Relaxed crystal structures

Sc3Nb2Si3 (P63/mcm), relaxed in r2SCAN:
{"group": "P6_3/mcm", "cell": {"a": 7.805, "c": 5.437}, "sites": [["Sc", "6g", 0.2479, 0, 0.25], ["Nb", "4d", "1/3", "2/3", 0], ["Si", "6g", 0.6004, 0, 0.25]]}

Sc3Nb2Si3 (P63/mcm), relaxed in PBEsol:
{"group": "P6_3/mcm", "cell": {"a": 7.743, "c": 5.39}, "sites": [["Sc", "6g", 0.2469, 0, 0.25], ["Nb", "4d", "1/3", "2/3", 0], ["Si", "6g", 0.5994, 0, 0.25]]}

ScNbSi (Pnma), relaxed in PBEsol:
{"group": "Pnma", "cell": {"a": 6.997, "b": 3.611, "c": 8.434}, "sites": [["Sc", "4c", 0.049, 0.25, 0.6674], ["Nb", "4c", 0.1251, 0.25, 0.0589], ["Si", "4c", 0.2471, 0.25, 0.3615]]}

Sc2NbSi2 (P4/mbm), relaxed in r2SCAN:
{"group": "P4/mbm", "cell": {"a": 6.897, "c": 3.81}, "sites": [["Sc", "4h", 0.1755, 0.6755, 0.5], ["Nb", "2a", 0, 0, 0], ["Si", "4g", 0.3747, 0.8747, 0]]}

Sc2AlSi2 (P4/mbm), relaxed in PBEsol:
{"group": "P4/mbm", "cell": {"a": 6.554, "c": 3.954}, "sites": [["Sc", "4h", 0.1753, 0.6753, 0.5], ["Al", "2a", 0, 0, 0], ["Si", "4g", 0.3735, 0.8735, 0]]}

Sc2MoSi2 (P4/mbm), relaxed in r2SCAN:
{"group": "P4/mbm", "cell": {"a": 6.685, "c": 3.839}, "sites": [["Sc", "4h", 0.1769, 0.6769, 0.5], ["Mo", "2a", 0, 0, 0], ["Si", "4g", 0.372, 0.872, 0]]}

Sc2MoSi2 (P4/mbm), relaxed in PBEsol:
{"group": "P4/mbm", "cell": {"a": 6.652, "c": 3.775}, "sites": [["Sc", "4h", 0.1761, 0.6761, 0.5], ["Mo", "2a", 0, 0, 0], ["Si", "4g", 0.3715, 0.8715, 0]]}

Sc2RuSi2 (P4/mbm), relaxed in PBEsol:
{"group": "P4/mbm", "cell": {"a": 6.372, "c": 3.971}, "sites": [["Sc", "4h", 0.1729, 0.6729, 0.5], ["Ru", "2a", 0, 0, 0], ["Si", "4g", 0.3671, 0.8671, 0]]}

Sc2MoSi2 (C2/m), relaxed in r2SCAN:
{"group": "C2/m", "cell": {"a": 11.026, "b": 3.755, "c": 9.84, "beta": 118.42}, "sites": [["Sc", "4i", -0.0164, 0, 0.3143], ["Sc", "4i", 0.1818, 0, 0.1126], ["Mo", "4i", 0.2804, 0, 0.6296], ["Si", "4i", 0.3787, 0, 0.4438], ["Si", "4i", 0.4904, 0, 0.1158]]}

Sc2MoSi2 (Immm), relaxed in r2SCAN:
{"group": "Immm", "cell": {"a": 3.528, "b": 5.87, "c": 8.373}, "sites": [["Sc", "4j", 0.5, 0, 0.271], ["Mo", "2a", 0, 0, 0], ["Si", "4h", 0, 0.1989, 0.5]]}
